Relaxed structures from a DFT study of a free-standing (001) film of 6 cation layers cut from monoclinic (P21/c) ZrO2; with 1 × (O replaced by 2 Cl) on each face per 27 Å² cell

They can include metastable forms, forms that only their symmetry keeps from distorting, and reference structures, such as a clean host or a free molecule. Many lattices were held, and may come from another functional. Learned potentials proposed many of the starting structures, and made any amorphous part.

A film (4 Cl, 22 O and 12 Zr atoms), relaxed in r2SCAN+rVV10:
38
Lattice="5.1297 0 0 0 5.2336 0 0 0 30.9" pbc="T T F"
Cl 2.061 4.254 6.987
Cl 4.105 1.576 7.426
Zr 2.357 0.184 9.07
Zr 4.938 2.836 9.418
O 1.578 1.995 9.486
O 0.537 4.725 9.557
O 3.27 3.96 10.225
O 3.811 1.291 10.391
Zr 2.348 2.444 11.538
O 0.391 3.135 11.538
Zr 4.704 5.057 11.741
O 1.409 0.646 11.952
O 3.124 3.901 12.819
O 3.626 1.358 12.958
O 0.24 4.579 13.857
Zr 2.096 0.188 14.009
Zr 4.381 2.827 14.333
O 1.081 1.94 14.495
O 2.82 3.973 15.379
O 3.32 1.272 15.52
O 5.059 3.305 16.403
Zr 1.759 2.418 16.565
Zr 4.044 5.057 16.89
O 0.769 0.666 17.041
O 2.513 3.886 17.941
O 3.015 1.343 18.079
O 4.731 4.597 18.947
Zr 1.436 0.187 19.158
O 0.619 2.108 19.361
Zr 3.793 2.799 19.361
O 2.329 3.953 20.508
O 2.87 1.284 20.674
O 0.473 0.519 21.343
O 4.562 3.249 21.413
Zr 1.203 2.408 21.482
Zr 3.783 5.06 21.829
Cl 2.034 3.667 23.474
Cl 4.072 0.988 23.913
